Relaxed structures: amorphous Ta0.8Si0.2O2.06N0.23 on 4H-SiC

The learned potential PET-MAD made the insulator by melting and quenching. DFT then relaxed each cell, the stacks only partly.

A periodic stack with two interfaces, and hydrogen caps where the channel is cut (C120H24N8O72Si126Ta24), relaxed in r2SCAN:
374
Lattice="9.2284 5.328 0 -9.2284 5.328 0 0 0 45.9368" pbc="T T T"
Si 1.519 2.65 0.04
Si -6.239 5.325 0.027
Si 9.159 5.297 0.029
Si -3.081 5.352 0.027
Si -1.557 2.655 0.058
Si -4.643 7.934 0.081
Si -1.566 8.006 0.058
C 4.586 4.431 0.543
C 3.065 7.109 0.516
C -0.023 1.76 0.629
C -1.569 4.436 0.649
C 1.522 4.449 0.58
C -4.64 4.469 0.58
C -0.019 7.092 0.611
C 6.106 7.104 0.555
C 3.037 1.768 0.669
C 7.646 4.444 0.677
C -3.086 7.094 0.705
C 1.481 9.764 0.685
Si -0.002 1.768 2.519
Si 3.069 1.771 2.534
Si -4.617 4.444 2.495
Si -1.545 4.442 2.526
Si 1.539 4.446 2.494
Si 4.609 4.442 2.482
Si 7.683 4.441 2.532
Si -3.075 7.098 2.55
Si -0.001 7.101 2.507
Si 3.078 7.103 2.463
Si 6.138 7.102 2.482
Si 1.525 9.767 2.532
C -1.538 0.888 3.142
C 1.538 0.888 3.142
C -6.152 3.552 3.142
C -3.076 3.552 3.142
C 0 3.552 3.142
C 3.076 3.552 3.142
C 6.152 3.552 3.142
C -4.614 6.216 3.142
C -1.538 6.216 3.142
C 1.538 6.216 3.142
C 4.614 6.216 3.142
C 0 8.88 3.142
Si -1.538 0.888 5.036
Si 1.538 0.888 5.036
Si -6.152 3.552 5.036
Si -3.076 3.552 5.036
Si 0 3.552 5.036
Si 3.076 3.552 5.036
Si 6.152 3.552 5.036
Si -4.614 6.216 5.036
Si -1.538 6.216 5.036
Si 1.538 6.216 5.036
Si 4.614 6.216 5.036
Si 0 8.88 5.036
C -3.076 1.776 5.666
C 0 1.776 5.666
C 3.076 1.776 5.666
C -7.69 4.44 5.666
C -4.614 4.44 5.666
C -1.538 4.44 5.666
C 1.538 4.44 5.666
C 4.614 4.44 5.666
C 7.69 4.44 5.666
C -3.076 7.104 5.666
C 0 7.104 5.666
C 3.076 7.104 5.666
Si -3.076 1.776 7.554
Si 0 1.776 7.554
Si 3.076 1.776 7.554
Si -7.69 4.44 7.554
Si -4.614 4.44 7.554
Si -1.538 4.44 7.554
Si 1.538 4.44 7.554
Si 4.614 4.44 7.554
Si 7.69 4.44 7.554
Si -3.076 7.104 7.554
Si 0 7.104 7.554
Si 3.076 7.104 7.554
C 0 0 8.178
C -4.614 2.664 8.178
C -1.538 2.664 8.178
C 1.538 2.664 8.178
C 4.614 2.664 8.178
C -6.152 5.328 8.178
C -3.076 5.328 8.178
C 0 5.328 8.178
C 3.076 5.328 8.178
C 6.152 5.328 8.178
C -1.538 7.992 8.178
C 1.538 7.992 8.178
Si 0 0 10.071
Si -4.614 2.664 10.071
Si -1.538 2.664 10.071
Si 1.538 2.664 10.071
Si 4.614 2.664 10.071
Si -6.152 5.328 10.071
Si -3.076 5.328 10.071
Si 0 5.328 10.071
Si 3.076 5.328 10.071
Si 6.152 5.328 10.071
Si -1.538 7.992 10.071
Si 1.538 7.992 10.071
C -3.076 1.776 10.702
C 0 1.776 10.702
C 3.076 1.776 10.702
C -7.69 4.44 10.702
C -4.614 4.44 10.702
C -1.538 4.44 10.702
C 1.538 4.44 10.702
C 4.614 4.44 10.702
C 7.69 4.44 10.702
C -3.076 7.104 10.702
C 0 7.104 10.702
C 3.076 7.104 10.702
H -3.076 1.776 11.772
H 0 1.776 11.772
H 3.076 1.776 11.772
H -7.69 4.44 11.772
H -4.614 4.44 11.772
H -1.538 4.44 11.772
H 1.538 4.44 11.772
H 4.614 4.44 11.772
H 7.69 4.44 11.772
H -3.076 7.104 11.772
H 0 7.104 11.772
H 3.076 7.104 11.772
H -3.076 1.776 15.632
H 0 1.776 15.632
H 3.076 1.776 15.632
H -7.69 4.44 15.632
H -4.614 4.44 15.632
H -1.538 4.44 15.632
H 1.538 4.44 15.632
H 4.614 4.44 15.632
H 7.69 4.44 15.632
H -3.076 7.104 15.632
H 0 7.104 15.632
H 3.076 7.104 15.632
C -3.076 1.776 16.702
C 0 1.776 16.702
C 3.076 1.776 16.702
C -7.69 4.44 16.702
C -4.614 4.44 16.702
C -1.538 4.44 16.702
C 1.538 4.44 16.702
C 4.614 4.44 16.702
C 7.69 4.44 16.702
C -3.076 7.104 16.702
C 0 7.104 16.702
C 3.076 7.104 16.702
Si 0 0 17.333
Si -4.614 2.664 17.333
Si -1.538 2.664 17.333
Si 1.538 2.664 17.333
Si 4.614 2.664 17.333
Si -6.152 5.328 17.333
Si -3.076 5.328 17.333
Si 0 5.328 17.333
Si 3.076 5.328 17.333
Si 6.152 5.328 17.333
Si -1.538 7.992 17.333
Si 1.538 7.992 17.333
C 0 0 19.227
C -4.614 2.664 19.227
C -1.538 2.664 19.227
C 1.538 2.664 19.227
C 4.614 2.664 19.227
C -6.152 5.328 19.227
C -3.076 5.328 19.227
C 0 5.328 19.227
C 3.076 5.328 19.227
C 6.152 5.328 19.227
C -1.538 7.992 19.227
C 1.538 7.992 19.227
Si -3.076 1.776 19.85
Si 0 1.776 19.85
Si 3.076 1.776 19.85
Si -7.69 4.44 19.85
Si -4.614 4.44 19.85
Si -1.538 4.44 19.85
Si 1.538 4.44 19.85
Si 4.614 4.44 19.85
Si 7.69 4.44 19.85
Si -3.076 7.104 19.85
Si 0 7.104 19.85
Si 3.076 7.104 19.85
C -3.076 1.776 21.738
C 0 1.776 21.738
C 3.076 1.776 21.738
C -7.69 4.44 21.738
C -4.614 4.44 21.738
C -1.538 4.44 21.738
C 1.538 4.44 21.738
C 4.614 4.44 21.738
C 7.69 4.44 21.738
C -3.076 7.104 21.738
C 0 7.104 21.738
C 3.076 7.104 21.738
Si -1.538 0.888 22.369
Si 1.538 0.888 22.369
Si -6.152 3.552 22.369
Si -3.076 3.552 22.369
Si 0 3.552 22.369
Si 3.076 3.552 22.369
Si 6.152 3.552 22.369
Si -4.614 6.216 22.369
Si -1.538 6.216 22.369
Si 1.538 6.216 22.369
Si 4.614 6.216 22.369
Si 0 8.88 22.369
C -1.538 0.888 24.262
C 1.538 0.888 24.262
C -6.152 3.552 24.262
C -3.076 3.552 24.262
C 0 3.552 24.262
C 3.076 3.552 24.262
C 6.152 3.552 24.262
C -4.614 6.216 24.262
C -1.538 6.216 24.262
C 1.538 6.216 24.262
C 4.614 6.216 24.262
C 0 8.88 24.262
Si 0.007 1.779 24.876
Si -4.606 4.446 24.902
Si -1.533 4.444 24.878
Si 1.537 4.435 24.898
Si 4.619 4.44 24.895
Si -6.148 7.101 24.893
Si -3.072 7.106 24.895
Si 0.01 7.112 24.9
Si 3.083 7.093 24.901
Si 6.15 7.094 24.889
Si -1.53 9.768 24.89
Si 1.543 9.763 24.888
C -1.509 4.445 26.745
C 0.025 1.784 26.757
C -7.653 4.433 26.774
C 1.546 4.429 26.797
C 4.64 4.434 26.778
C -4.573 4.454 26.817
C -6.128 7.096 26.793
C -3.045 7.117 26.782
C 0.046 7.127 26.803
C 3.118 7.07 26.809
C 6.17 7.079 26.791
C -1.49 9.777 26.778
Si -1.52 2.67 27.312
Si -4.571 2.66 27.382
Si 1.556 2.653 27.405
Si -9.181 5.344 27.375
Si -6.127 5.325 27.403
Si -3.006 5.349 27.432
Si 0.017 5.345 27.399
Si 3.094 5.276 27.43
Si 6.193 5.289 27.43
Si -4.584 7.991 27.398
Si -1.499 8.011 27.399
Si 1.608 7.99 27.425
O -1.565 2.646 28.94
O 0.226 0.149 29.001
O 4.602 2.732 29.046
O -4.603 2.781 29.04
O -2.796 5.434 29.043
O -0.064 5.463 29.012
O -1.529 8.031 29.046
O 1.656 2.546 29.072
O 3.049 5.015 29.064
O 6.281 5.092 29.05
O -6.209 5.262 29.092
O 1.913 8.072 29.06
Ta -5.936 3.475 30.192
Ta 3.249 3.542 30.309
Ta -1.407 6.043 30.33
Ta -7.791 6.11 30.37
Ta -2.717 9.009 30.429
Ta -1.478 2.757 30.788
O 2.852 1.794 31.1
O -2.673 7.239 31.138
O 4.786 4.073 31.235
O -7.475 4.438 31.197
O 0.092 7.021 31.313
O -0.033 1.642 31.402
N -1.355 4.474 31.39
O -4.484 4.317 31.501
N 7.694 4.476 31.677
O 2.131 4.228 31.801
N 3.278 7.589 31.781
N -2.842 1.914 31.893
Ta 1.379 7.687 32.44
Ta -4.322 3.01 32.754
Ta 7.522 5.853 32.883
Ta 1.924 4.415 33.625
O 1.617 6.373 33.694
O 0.899 9.007 33.651
O 0.038 4.482 33.883
O -2.255 5.975 33.9
O 6.118 5.36 34.007
O -0.235 0.738 34.07
O -2.838 3.24 34.123
O 1.807 2.715 34.52
O -5.273 3.364 34.505
O 3.592 4.861 34.46
O -3.903 8.207 34.571
Ta -1.557 4.352 34.843
Si 5.088 4.455 34.88
Ta -2.481 7.155 35.32
O -0.993 8.219 35.374
O -7.044 5.284 35.524
Ta 0.581 9.346 35.525
Ta 0.662 1.657 35.676
O -0.666 2.927 35.893
Ta -5.704 3.958 36.242
O 5.514 4.724 36.413
N -1.92 5.518 36.376
O 9.006 5.375 36.497
O 1.777 8.362 36.562
O -4.577 5.259 37.012
O -3.261 7.596 37.195
O 1.481 1.92 37.365
O 4.238 8.078 37.606
Si 5.293 3.722 37.685
N 3.655 3.701 38.007
Ta -2.887 5.688 38.129
O -2.874 3.876 38.639
Ta 2.227 2.902 38.762
O -1.046 6.223 38.913
Si -4.075 2.775 38.969
O 6.19 4.154 38.964
O 5.692 6.627 39.352
O 0.815 4.092 39.454
O -3.717 6.534 39.652
O 2.94 1.764 40.01
Si 5.768 5.206 40.133
Ta 0.137 5.633 40.226
O -4.777 3.352 40.283
O 4.35 4.604 40.741
Ta -4.67 7.098 41.194
O 1.762 5.998 41.277
O 6.783 5.2 41.383
O -1.036 5.463 41.574
O 2.639 8.938 42.047
O -4.731 5.533 42.081
O 4.346 6.75 42.138
O -0.182 9.207 42.146
O 0.281 3.238 42.209
O 2.955 3.165 42.21
Ta -4.69 3.375 42.239
O -2.774 3.589 42.164
Ta 3.24 5.287 42.215
N -3.192 7.95 42.202
O 1.467 0.907 42.294
Si 1.592 2.415 42.779
Ta -1.858 9.537 42.957
Ta -1.178 4.079 43.063
Ta 1.402 9.78 43.131
Si -3.127 7.159 43.733
O 3.029 5.284 44.134
O -4.63 2.996 44.181
O 6.275 5.244 44.228
O -0.192 5.193 44.292
O -2.914 5.554 44.252
N -1.788 8.015 44.301
O 1.394 8.211 44.319
O -0.235 10.476 44.319
O 1.544 2.623 44.362
O -1.504 2.761 44.362
O -6.516 5.272 44.373
O -4.551 7.619 44.414
Si -4.64 2.723 45.805
Si 3.051 5.321 45.815
Si -0.042 5.32 45.93
Si 6.148 5.312 45.873
Si 1.492 8.019 45.924

A periodic stack with two interfaces, and hydrogen caps where the channel is cut (C120H24N8O72Si126Ta24), relaxed in r2SCAN:
374
Lattice="9.2284 5.328 0 -9.2284 5.328 0 0 0 45.2574" pbc="T T T"
Si -1.546 2.675 0.014
Si 4.578 8.003 0.029
Si -6.146 5.338 0.116
Si -3.086 5.33 0.093
Si 1.53 7.996 0.186
C 0.014 1.766 0.539
C 4.61 4.461 0.493
C -1.539 9.759 0.503
C -3.08 1.801 0.635
C 3.085 1.789 0.638
C -1.541 4.433 0.649
C 1.552 4.428 0.618
C -0.032 7.07 0.559
C -7.693 4.447 0.729
C -4.618 4.44 0.669
C -3.105 7.119 0.659
C 3.065 7.106 0.7
Si -3.077 1.781 2.512
Si 0.004 1.771 2.486
Si 3.081 1.784 2.52
Si -4.614 4.436 2.54
Si -1.537 4.436 2.525
Si 1.543 4.436 2.505
Si 4.615 4.442 2.459
Si -3.085 7.113 2.522
Si -0.014 7.091 2.5
Si -1.54 9.765 2.463
Si -7.693 4.445 2.567
Si 3.08 7.1 2.552
C -1.538 0.888 3.142
C 1.538 0.888 3.142
C -6.152 3.552 3.142
C -3.076 3.552 3.142
C 0 3.552 3.142
C 3.076 3.552 3.142
C 6.152 3.552 3.142
C -4.614 6.216 3.142
C -1.538 6.216 3.142
C 1.538 6.216 3.142
C 4.614 6.216 3.142
C 0 8.88 3.142
Si -1.538 0.888 5.036
Si 1.538 0.888 5.036
Si -6.152 3.552 5.036
Si -3.076 3.552 5.036
Si 0 3.552 5.036
Si 3.076 3.552 5.036
Si 6.152 3.552 5.036
Si -4.614 6.216 5.036
Si -1.538 6.216 5.036
Si 1.538 6.216 5.036
Si 4.614 6.216 5.036
Si 0 8.88 5.036
C -3.076 1.776 5.666
C 0 1.776 5.666
C 3.076 1.776 5.666
C -7.69 4.44 5.666
C -4.614 4.44 5.666
C -1.538 4.44 5.666
C 1.538 4.44 5.666
C 4.614 4.44 5.666
C 7.69 4.44 5.666
C -3.076 7.104 5.666
C 0 7.104 5.666
C 3.076 7.104 5.666
Si -3.076 1.776 7.554
Si 0 1.776 7.554
Si 3.076 1.776 7.554
Si -7.69 4.44 7.554
Si -4.614 4.44 7.554
Si -1.538 4.44 7.554
Si 1.538 4.44 7.554
Si 4.614 4.44 7.554
Si 7.69 4.44 7.554
Si -3.076 7.104 7.554
Si 0 7.104 7.554
Si 3.076 7.104 7.554
C 0 0 8.178
C -4.614 2.664 8.178
C -1.538 2.664 8.178
C 1.538 2.664 8.178
C 4.614 2.664 8.178
C -6.152 5.328 8.178
C -3.076 5.328 8.178
C 0 5.328 8.178
C 3.076 5.328 8.178
C 6.152 5.328 8.178
C -1.538 7.992 8.178
C 1.538 7.992 8.178
Si 0 0 10.071
Si -4.614 2.664 10.071
Si -1.538 2.664 10.071
Si 1.538 2.664 10.071
Si 4.614 2.664 10.071
Si -6.152 5.328 10.071
Si -3.076 5.328 10.071
Si 0 5.328 10.071
Si 3.076 5.328 10.071
Si 6.152 5.328 10.071
Si -1.538 7.992 10.071
Si 1.538 7.992 10.071
C -3.076 1.776 10.702
C 0 1.776 10.702
C 3.076 1.776 10.702
C -7.69 4.44 10.702
C -4.614 4.44 10.702
C -1.538 4.44 10.702
C 1.538 4.44 10.702
C 4.614 4.44 10.702
C 7.69 4.44 10.702
C -3.076 7.104 10.702
C 0 7.104 10.702
C 3.076 7.104 10.702
H -3.076 1.776 11.772
H 0 1.776 11.772
H 3.076 1.776 11.772
H -7.69 4.44 11.772
H -4.614 4.44 11.772
H -1.538 4.44 11.772
H 1.538 4.44 11.772
H 4.614 4.44 11.772
H 7.69 4.44 11.772
H -3.076 7.104 11.772
H 0 7.104 11.772
H 3.076 7.104 11.772
H -3.076 1.776 15.632
H 0 1.776 15.632
H 3.076 1.776 15.632
H -7.69 4.44 15.632
H -4.614 4.44 15.632
H -1.538 4.44 15.632
H 1.538 4.44 15.632
H 4.614 4.44 15.632
H 7.69 4.44 15.632
H -3.076 7.104 15.632
H 0 7.104 15.632
H 3.076 7.104 15.632
C -3.076 1.776 16.702
C 0 1.776 16.702
C 3.076 1.776 16.702
C -7.69 4.44 16.702
C -4.614 4.44 16.702
C -1.538 4.44 16.702
C 1.538 4.44 16.702
C 4.614 4.44 16.702
C 7.69 4.44 16.702
C -3.076 7.104 16.702
C 0 7.104 16.702
C 3.076 7.104 16.702
Si 0 0 17.333
Si -4.614 2.664 17.333
Si -1.538 2.664 17.333
Si 1.538 2.664 17.333
Si 4.614 2.664 17.333
Si -6.152 5.328 17.333
Si -3.076 5.328 17.333
Si 0 5.328 17.333
Si 3.076 5.328 17.333
Si 6.152 5.328 17.333
Si -1.538 7.992 17.333
Si 1.538 7.992 17.333
C 0 0 19.227
C -4.614 2.664 19.227
C -1.538 2.664 19.227
C 1.538 2.664 19.227
C 4.614 2.664 19.227
C -6.152 5.328 19.227
C -3.076 5.328 19.227
C 0 5.328 19.227
C 3.076 5.328 19.227
C 6.152 5.328 19.227
C -1.538 7.992 19.227
C 1.538 7.992 19.227
Si -3.076 1.776 19.85
Si 0 1.776 19.85
Si 3.076 1.776 19.85
Si -7.69 4.44 19.85
Si -4.614 4.44 19.85
Si -1.538 4.44 19.85
Si 1.538 4.44 19.85
Si 4.614 4.44 19.85
Si 7.69 4.44 19.85
Si -3.076 7.104 19.85
Si 0 7.104 19.85
Si 3.076 7.104 19.85
C -3.076 1.776 21.738
C 0 1.776 21.738
C 3.076 1.776 21.738
C -7.69 4.44 21.738
C -4.614 4.44 21.738
C -1.538 4.44 21.738
C 1.538 4.44 21.738
C 4.614 4.44 21.738
C 7.69 4.44 21.738
C -3.076 7.104 21.738
C 0 7.104 21.738
C 3.076 7.104 21.738
Si -1.538 0.888 22.369
Si 1.538 0.888 22.369
Si -6.152 3.552 22.369
Si -3.076 3.552 22.369
Si 0 3.552 22.369
Si 3.076 3.552 22.369
Si 6.152 3.552 22.369
Si -4.614 6.216 22.369
Si -1.538 6.216 22.369
Si 1.538 6.216 22.369
Si 4.614 6.216 22.369
Si 0 8.88 22.369
C -1.538 0.888 24.262
C 1.538 0.888 24.262
C -6.152 3.552 24.262
C -3.076 3.552 24.262
C 0 3.552 24.262
C 3.076 3.552 24.262
C 6.152 3.552 24.262
C -4.614 6.216 24.262
C -1.538 6.216 24.262
C 1.538 6.216 24.262
C 4.614 6.216 24.262
C 0 8.88 24.262
Si -3.069 1.773 24.884
Si -0.002 1.777 24.887
Si 3.079 1.778 24.921
Si -4.614 4.443 24.871
Si -1.538 4.435 24.907
Si 1.532 4.438 24.895
Si 4.621 4.428 24.889
Si 7.69 4.448 24.902
Si -3.071 7.107 24.883
Si 0.004 7.1 24.871
Si 3.073 7.099 24.911
Si 1.532 9.761 24.903
C -4.613 4.45 26.74
C -3.041 7.105 26.749
C 0.013 7.093 26.715
C -3.064 1.774 26.76
C 0.001 1.781 26.759
C -1.543 4.424 26.826
C 1.52 4.436 26.789
C 4.627 4.403 26.759
C 7.692 4.466 26.799
C 3.079 7.088 26.845
C 1.527 9.75 26.806
C -6.141 7.102 26.873
Si -4.591 2.683 27.338
Si 0.004 0.021 27.43
Si -1.53 2.641 27.426
Si 1.51 2.67 27.414
Si -6.155 5.288 27.381
Si -3.08 5.344 27.374
Si -0.012 5.35 27.412
Si 3.085 5.267 27.38
Si 6.128 5.327 27.418
Si -1.489 8.007 27.352
Si 1.504 7.964 27.443
Si -4.538 7.964 27.467
O -4.414 2.814 28.963
O 3.149 4.948 28.985
O -6.136 5.124 29.027
O -3.187 5.46 28.997
O -0.05 5.511 29.043
O -1.315 8.024 28.954
O 0.058 0.228 29.055
O -1.521 2.488 29.108
O 1.289 2.653 29.07
N 5.929 5.424 29.134
O 1.311 7.873 29.072
N -4.268 7.951 29.219
Si -3.339 6.676 30.08
Ta 5.857 7.128 30.148
Ta 4.523 4.348 30.176
Ta -0.067 7.057 30.215
Ta 0.165 1.752 30.299
Ta -6.055 5.199 30.874
O -1.909 6.666 30.885
O 7.73 6.146 31.147
O -4.496 6.182 31.179
N 4.363 6.406 31.191
O -7.68 6.116 31.271
O 5.977 3.74 31.447
O 1.337 6.292 31.439
O -0.161 8.679 31.432
O 3.224 4.029 31.61
O -3.083 2.988 31.66
O -5.777 3.632 31.703
O -0.026 3.02 31.8
Ta 7.627 4.407 31.877
Ta 2.741 5.622 32.486
Ta 4.852 7.678 32.897
O 1.538 4.58 33.633
N 4.785 5.76 33.59
Ta 0.043 3.48 33.658
O 7.586 4.673 33.701
O 2.796 7.318 33.765
O -1.448 4.588 33.927
O 0.566 1.618 34.053
N -2.703 2.295 34.241
N -4.842 3.946 34.202
Ta 6.274 5.831 34.774
Si 2.905 8.569 34.849
O 1.529 9.451 34.754
Ta -3.107 4.167 34.967
Ta 0.551 0.323 35.392
O -3.274 6.081 35.52
O 0.146 3.464 35.784
O 5.136 3.514 35.994
O 8.064 5.618 35.998
O 5.2 6.007 36.38
O 3.237 8.27 36.416
O 2.783 4.695 36.59
O -3.406 3.618 36.705
O 0.66 6.238 36.743
Si 4.364 4.7 36.835
O -7.571 6.153 36.772
Ta -3.396 7.279 36.89
O -1.575 7.98 36.914
Ta 0.962 4.317 37.17
O -5.089 6.987 37.786
Ta -4.856 3.338 37.986
Ta -0.55 6.838 38.046
O 1.671 2.945 38.356
O 4.667 4.406 38.407
O -0.459 4.852 38.414
O -2.565 6.328 38.427
O -6.085 4.63 38.586
Ta -6.768 6.522 38.557
O 4.562 6.994 38.855
O 0.738 7.955 38.977
O -3.534 4.149 39.17
O 0.654 0.517 39.274
O 7.113 4.931 39.301
Ta 5.328 5.488 39.838
Ta -2.384 5.185 40.229
O -0.993 6.795 40.163
Ta 8.551 5.565 40.47
O -6.132 6.982 40.517
Si 0.278 7.737 40.535
O 4.625 4.086 41.015
O -0.822 4.338 40.996
O 6.743 6.477 40.971
O -0.214 9.177 41.174
O 4.361 6.661 41.33
O 1.868 3.972 41.437
O -3.217 6.496 41.391
O 1.312 6.842 41.395
O -0.054 1.72 41.586
O -3.113 3.785 41.556
Ta 3.401 2.918 41.817
O 2.452 9.104 41.755
Ta 0.224 3.517 42.278
Ta 2.933 7.19 42.396
Ta -3.176 2.205 42.504
Si -3.167 6.883 42.967
Si -7.444 4.385 43.078
N -4.596 7.764 43.411
O 6.242 5.732 43.546
O -1.855 7.731 43.546
O -1.568 2.749 43.59
O 1.715 2.684 43.562
O 0.021 4.93 43.616
O 2.866 5.652 43.602
N 4.448 7.947 43.576
O 0.378 10.42 43.573
O -6.279 5.285 43.746
O -3.103 5.443 43.728
O 1.628 8.183 43.8
Si 6.163 5.397 45.13
Si 1.587 2.659 45.215
Si 0.001 5.254 45.224
Si 3.039 5.38 45.23
Si -4.633 7.98 45.17
Si -1.595 7.951 45.183
Si 0.045 10.618 45.209
